Relaxed structures from a DFT study of a single Cu adatom at a close-packed step, with Sb in every second site of its edge, of Cu(100)

They can include metastable forms and reference structures, such as a clean host or a free molecule. Learned potentials proposed many of the starting structures, and made any amorphous part.

A clean slab (Cu78Sb2), relaxed in r2SCAN+rVV10 with the first 40 atoms held:
80
Lattice="10.0709 0 0 1.2589 11.4688 0 0 0 22.9" pbc="T T F"
Cu 1.259 7.6 2
Cu 3.777 7.6 2
Cu 6.294 7.6 2
Cu 8.812 7.6 2
Cu 1.259 10.087 2.391
Cu 3.777 10.087 2.391
Cu 6.294 10.087 2.391
Cu 8.812 10.087 2.391
Cu 2.518 1.105 2.782
Cu 5.035 1.105 2.782
Cu 7.553 1.105 2.782
Cu 10.071 1.105 2.782
Cu 2.518 3.593 3.172
Cu 5.035 3.593 3.172
Cu 7.553 3.593 3.172
Cu 10.071 3.593 3.172
Cu 2.518 6.08 3.563
Cu 5.035 6.08 3.563
Cu 7.553 6.08 3.563
Cu 10.071 6.08 3.563
Cu 2.518 8.567 3.954
Cu 5.035 8.567 3.954
Cu 7.553 8.567 3.954
Cu 10.071 8.567 3.954
Cu 2.518 11.054 4.345
Cu 5.035 11.054 4.345
Cu 7.553 11.054 4.345
Cu 10.071 11.054 4.345
Cu 1.259 2.073 4.736
Cu 3.777 2.073 4.736
Cu 6.294 2.073 4.736
Cu 8.812 2.073 4.736
Cu 1.259 4.56 5.127
Cu 3.777 4.56 5.127
Cu 6.294 4.56 5.127
Cu 8.812 4.56 5.127
Cu 1.259 7.047 5.517
Cu 3.777 7.047 5.517
Cu 6.294 7.047 5.517
Cu 8.812 7.047 5.517
Cu 1.259 9.535 5.923
Cu 3.778 9.535 5.917
Cu 6.294 9.535 5.923
Cu 8.813 9.535 5.917
Cu 2.519 0.532 6.317
Cu 5.035 0.515 6.333
Cu 7.554 0.532 6.317
Cu 10.071 0.515 6.333
Cu 2.519 3.021 6.696
Cu 5.037 3.019 6.694
Cu 7.554 3.021 6.696
Cu 10.073 3.019 6.694
Cu 2.521 5.516 7.082
Cu 5.035 5.516 7.082
Cu 7.556 5.516 7.082
Cu 10.07 5.516 7.082
Cu 2.523 8.012 7.471
Cu 5.029 8.011 7.471
Cu 7.559 8.012 7.471
Cu 10.065 8.011 7.471
Cu 2.524 10.517 7.929
Cu 5.029 10.52 7.933
Cu 7.559 10.517 7.929
Cu 10.065 10.52 7.933
Cu 1.261 1.525 8.225
Cu 3.777 1.533 8.227
Cu 6.296 1.525 8.225
Cu 8.812 1.533 8.227
Cu 1.26 3.991 8.602
Cu 3.779 4.01 8.603
Cu 6.296 3.991 8.602
Cu 8.814 4.01 8.603
Cu 1.26 6.441 8.98
Cu 6.295 6.441 8.98
Cu 3.777 6.479 9.008
Cu 8.813 6.479 9.008
Cu 1.259 8.913 9.388
Cu 6.294 8.913 9.388
Sb 3.777 9.027 9.824
Sb 8.812 9.027 9.824

A clean slab (Cu78Sb2), relaxed in PBEsol with the first 40 atoms held:
80
Lattice="10.08 0 0 1.26 11.4791 0 0 0 22.9206" pbc="T T F"
Cu 1.26 7.607 2.002
Cu 3.78 7.607 2.002
Cu 6.3 7.607 2.002
Cu 8.82 7.607 2.002
Cu 1.26 10.096 2.393
Cu 3.78 10.096 2.393
Cu 6.3 10.096 2.393
Cu 8.82 10.096 2.393
Cu 2.52 1.106 2.784
Cu 5.04 1.106 2.784
Cu 7.56 1.106 2.784
Cu 10.08 1.106 2.784
Cu 2.52 3.596 3.175
Cu 5.04 3.596 3.175
Cu 7.56 3.596 3.175
Cu 10.08 3.596 3.175
Cu 2.52 6.085 3.566
Cu 5.04 6.085 3.566
Cu 7.56 6.085 3.566
Cu 10.08 6.085 3.566
Cu 2.52 8.575 3.958
Cu 5.04 8.575 3.958
Cu 7.56 8.575 3.958
Cu 10.08 8.575 3.958
Cu 2.52 11.064 4.349
Cu 5.04 11.064 4.349
Cu 7.56 11.064 4.349
Cu 10.08 11.064 4.349
Cu 1.26 2.075 4.74
Cu 3.78 2.075 4.74
Cu 6.3 2.075 4.74
Cu 8.82 2.075 4.74
Cu 1.26 4.564 5.131
Cu 3.78 4.564 5.131
Cu 6.3 4.564 5.131
Cu 8.82 4.564 5.131
Cu 1.26 7.053 5.522
Cu 3.78 7.053 5.522
Cu 6.3 7.053 5.522
Cu 8.82 7.053 5.522
Cu 1.26 9.545 5.926
Cu 3.781 9.545 5.922
Cu 6.3 9.545 5.926
Cu 8.821 9.545 5.922
Cu 2.521 0.533 6.321
Cu 5.04 0.518 6.335
Cu 7.561 0.533 6.321
Cu 10.08 0.518 6.335
Cu 2.521 3.026 6.698
Cu 5.042 3.023 6.697
Cu 7.561 3.026 6.698
Cu 10.082 3.023 6.697
Cu 2.522 5.522 7.085
Cu 5.04 5.522 7.085
Cu 7.562 5.522 7.085
Cu 10.08 5.522 7.085
Cu 2.525 8.02 7.473
Cu 5.034 8.019 7.473
Cu 7.565 8.02 7.473
Cu 10.074 8.019 7.473
Cu 2.526 10.53 7.933
Cu 5.035 10.532 7.936
Cu 7.566 10.53 7.933
Cu 10.075 10.532 7.936
Cu 1.262 1.53 8.224
Cu 3.78 1.536 8.226
Cu 6.302 1.53 8.224
Cu 8.82 1.536 8.226
Cu 1.261 3.998 8.602
Cu 3.782 4.014 8.602
Cu 6.301 3.998 8.602
Cu 8.822 4.014 8.602
Cu 1.26 6.454 8.982
Cu 3.78 6.484 9.007
Cu 6.3 6.454 8.982
Cu 8.82 6.484 9.007
Cu 1.26 8.924 9.386
Cu 6.3 8.924 9.386
Sb 3.78 9.026 9.806
Sb 8.82 9.026 9.806

A clean slab (Cu78Sb2), relaxed in RPBE with the first 40 atoms held:
80
Lattice="10.3891 0 0 1.2986 11.8312 0 0 0 23.6236" pbc="T T F"
Cu 1.299 7.84 2.063
Cu 3.896 7.84 2.063
Cu 6.493 7.84 2.063
Cu 9.091 7.84 2.063
Cu 1.299 10.406 2.466
Cu 3.896 10.406 2.466
Cu 6.493 10.406 2.466
Cu 9.091 10.406 2.466
Cu 2.597 1.14 2.87
Cu 5.194 1.14 2.87
Cu 7.792 1.14 2.87
Cu 10.389 1.14 2.87
Cu 2.597 3.706 3.273
Cu 5.194 3.706 3.273
Cu 7.792 3.706 3.273
Cu 10.389 3.706 3.273
Cu 2.597 6.272 3.676
Cu 5.194 6.272 3.676
Cu 7.792 6.272 3.676
Cu 10.389 6.272 3.676
Cu 2.597 8.838 4.079
Cu 5.194 8.838 4.079
Cu 7.792 8.838 4.079
Cu 10.389 8.838 4.079
Cu 2.597 11.403 4.482
Cu 5.194 11.403 4.482
Cu 7.792 11.403 4.482
Cu 10.389 11.403 4.482
Cu 1.299 2.138 4.886
Cu 3.896 2.138 4.886
Cu 6.493 2.138 4.886
Cu 9.091 2.138 4.886
Cu 1.299 4.704 5.289
Cu 3.896 4.704 5.289
Cu 6.493 4.704 5.289
Cu 9.091 4.704 5.289
Cu 1.299 7.27 5.692
Cu 3.896 7.27 5.692
Cu 6.493 7.27 5.692
Cu 9.091 7.27 5.692
Cu 1.298 9.834 6.105
Cu 3.897 9.833 6.099
Cu 6.493 9.834 6.105
Cu 9.092 9.833 6.099
Cu 2.599 0.544 6.515
Cu 5.194 0.526 6.533
Cu 7.793 0.544 6.515
Cu 10.389 0.526 6.533
Cu 2.598 3.119 6.901
Cu 5.196 3.116 6.9
Cu 7.793 3.119 6.901
Cu 10.39 3.116 6.9
Cu 2.6 5.694 7.303
Cu 5.194 5.694 7.303
Cu 7.795 5.694 7.303
Cu 10.388 5.694 7.303
Cu 2.602 8.267 7.705
Cu 5.189 8.266 7.705
Cu 7.797 8.267 7.705
Cu 10.383 8.266 7.705
Cu 2.606 10.847 8.177
Cu 5.186 10.85 8.181
Cu 7.801 10.847 8.177
Cu 10.38 10.85 8.181
Cu 1.301 1.579 8.469
Cu 3.895 1.587 8.471
Cu 6.495 1.579 8.469
Cu 9.09 1.587 8.471
Cu 1.3 4.121 8.86
Cu 3.898 4.144 8.863
Cu 6.494 4.121 8.86
Cu 9.092 4.144 8.863
Cu 1.299 6.649 9.253
Cu 6.494 6.649 9.253
Cu 3.896 6.695 9.285
Cu 9.09 6.695 9.285
Cu 1.298 9.2 9.678
Cu 6.493 9.2 9.678
Sb 3.896 9.304 10.102
Sb 9.091 9.304 10.102
